Relaxed structures: Fm-3m TaC(100) on P63/mmc Re(10-10)

6 cells of TaC(100) on 5 of Re(10-10), with [001] along [0001]; the film is strained by +2.9% and −0.2% in the plane and −0.1% along its normal. The learned potential PET-MAD placed the film on the substrate, for up to three pairs of terminations. DFT then relaxed up to 6 Å on each side of the interface, with the rest of the substrate held and the rest of the film rigid, and the same atoms of each slab alone.

The interface (36 C, 50 Re and 36 Ta atoms), relaxed in r2SCAN+rVV10:
122
Lattice="0 4.4478 0 -13.7549 0 0 0 0 38.4" pbc="T T F"
Re -11.003 3.332 7.558
Re -8.252 3.332 7.558
Re -5.501 3.332 7.558
Re -2.75 3.332 7.558
Re 0.001 3.332 7.558
Re -12.381 1.11 8.2
Re -9.63 1.11 8.2
Re -6.879 1.11 8.2
Re -4.128 1.11 8.2
Re -1.377 1.11 8.2
Re -12.38 3.332 9.78
Re -9.629 3.332 9.78
Re -6.878 3.332 9.78
Re -4.127 3.332 9.78
Re -1.376 3.332 9.78
Re -11.004 1.11 10.592
Re -8.253 1.11 10.592
Re -5.502 1.11 10.592
Re -2.751 1.11 10.592
Re 0 1.11 10.592
Re -11.004 3.336 12.2
Re -8.253 3.336 12.2
Re -5.502 3.336 12.2
Re -2.751 3.336 12.2
Re 0 3.336 12.2
Re -12.38 1.112 12.985
Re -9.627 1.122 12.99
Re -6.876 1.117 12.998
Re -4.128 1.105 12.998
Re -1.377 1.101 12.991
Re -12.379 3.336 14.596
Re -6.891 3.344 14.595
Re -4.112 3.327 14.597
Re -1.373 3.32 14.598
Re -9.631 3.352 14.598
Re -11.004 1.101 15.341
Re 0 1.123 15.341
Re -5.502 1.111 15.376
Re -2.749 1.068 15.389
Re -8.256 1.154 15.387
Re -11.002 3.303 16.936
Re -5.502 3.335 16.898
Re -0.002 3.37 16.935
Re -2.76 3.239 16.961
Re -8.243 3.432 16.956
Re -4.116 0.869 17.722
Re -12.379 1.113 17.656
Re -9.664 1.058 17.709
Re -1.339 1.168 17.707
Re -6.889 1.352 17.716
C -11.168 2.247 19.073
C -13.593 4.429 19.075
C -8.962 0.01 19.561
C -2.043 2.222 19.555
C -4.345 0.057 19.74
C -6.659 2.179 19.736
Ta -13.567 2.333 19.78
Ta -8.847 2.307 19.841
Ta -11.193 4.342 19.78
Ta -2.155 4.372 19.842
Ta -4.423 2.325 19.851
Ta -6.582 4.357 19.852
Ta -8.961 0.032 21.929
C -13.524 2.233 21.932
Ta -2.043 2.201 21.93
C -11.235 4.447 21.932
Ta -13.511 0.019 21.97
C -6.656 0.001 21.993
Ta -4.355 0.033 21.979
Ta -11.248 2.213 21.972
C -8.943 2.238 21.973
Ta -6.65 2.201 21.98
C -4.349 2.233 21.992
C -2.062 4.442 21.974
Ta -11.23 0.002 24.113
Ta -2.055 0.002 24.137
Ta -13.531 2.23 24.113
Ta -8.947 2.231 24.138
C -13.524 0.006 24.151
C -8.948 0.007 24.167
Ta -6.655 0.002 24.169
C -4.356 0.008 24.191
C -11.236 2.227 24.151
C -6.648 2.225 24.191
Ta -4.352 2.232 24.169
C -2.057 2.226 24.167
Ta -13.526 0.005 26.398
C -11.234 0.005 26.398
Ta -8.941 0.005 26.398
C -6.649 0.005 26.398
Ta -4.356 0.005 26.398
C -2.064 0.005 26.398
C -13.526 2.228 26.398
Ta -11.234 2.228 26.398
C -8.941 2.228 26.398
Ta -6.649 2.228 26.398
C -4.356 2.228 26.398
Ta -2.064 2.228 26.398
C -13.528 0.003 28.637
Ta -11.234 0.003 28.564
C -8.943 0.003 28.637
Ta -6.649 0.003 28.564
C -4.358 0.003 28.637
Ta -2.064 0.003 28.564
Ta -13.526 2.227 28.564
C -11.236 2.227 28.637
Ta -8.941 2.227 28.564
C -6.651 2.227 28.637
Ta -4.356 2.227 28.564
C -2.066 2.227 28.637
Ta -13.524 0.005 30.688
Ta -8.939 0.005 30.688
Ta -4.354 0.005 30.688
Ta -11.231 2.229 30.688
Ta -6.646 2.229 30.688
Ta -2.061 2.229 30.688
C -11.232 0.003 30.901
C -6.647 0.003 30.901
C -2.062 0.003 30.901
C -13.524 2.227 30.901
C -8.939 2.227 30.901
C -4.354 2.227 30.901

The strained slab of Fm-3m TaC(100) alone (36 C and 36 Ta atoms), relaxed in r2SCAN+rVV10:
72
Lattice="0 4.4478 0 -13.7549 0 0 0 0 25.6" pbc="T T F"
C -13.528 0.013 7.179
C -8.943 0.013 7.179
C -4.359 0.013 7.179
C -11.236 2.237 7.179
C -6.651 2.237 7.179
C -2.066 2.237 7.179
Ta -11.236 0.013 7.367
Ta -6.651 0.013 7.367
Ta -2.066 0.013 7.367
Ta -13.528 2.237 7.367
Ta -8.943 2.237 7.367
Ta -4.358 2.237 7.367
C -11.236 0.013 9.43
C -6.651 0.013 9.43
C -2.066 0.013 9.43
C -13.529 2.237 9.43
C -8.944 2.237 9.43
C -4.359 2.237 9.43
Ta -13.528 0.013 9.484
Ta -8.943 0.013 9.484
Ta -4.359 0.013 9.484
Ta -11.236 2.237 9.484
Ta -6.651 2.237 9.484
Ta -2.066 2.237 9.484
Ta -11.235 0.015 11.644
Ta -6.65 0.015 11.644
Ta -2.065 0.015 11.644
Ta -13.528 2.239 11.644
Ta -8.943 2.239 11.644
Ta -4.358 2.239 11.644
C -13.528 0.015 11.695
C -8.943 0.015 11.695
C -4.358 0.015 11.695
C -11.235 2.238 11.695
C -6.65 2.238 11.695
C -2.065 2.238 11.695
Ta -13.528 0.014 13.906
C -11.236 0.014 13.906
Ta -8.943 0.014 13.906
C -6.651 0.014 13.906
Ta -4.358 0.014 13.906
C -2.066 0.014 13.906
C -13.528 2.237 13.906
Ta -11.236 2.237 13.906
C -8.943 2.237 13.906
Ta -6.651 2.237 13.906
C -4.358 2.237 13.906
Ta -2.066 2.237 13.906
C -13.53 0.012 16.145
Ta -11.236 0.012 16.072
C -8.945 0.012 16.145
Ta -6.651 0.012 16.072
C -4.36 0.012 16.145
Ta -2.066 0.012 16.072
Ta -13.528 2.236 16.072
C -11.237 2.236 16.145
Ta -8.943 2.236 16.072
C -6.652 2.236 16.145
Ta -4.358 2.236 16.072
C -2.067 2.236 16.145
Ta -13.526 0.014 18.196
Ta -8.941 0.014 18.196
Ta -4.356 0.014 18.196
Ta -11.233 2.238 18.196
Ta -6.648 2.238 18.196
Ta -2.063 2.238 18.196
C -11.234 0.012 18.409
C -6.649 0.012 18.409
C -2.064 0.012 18.409
C -13.526 2.236 18.409
C -8.941 2.236 18.409
C -4.356 2.236 18.409
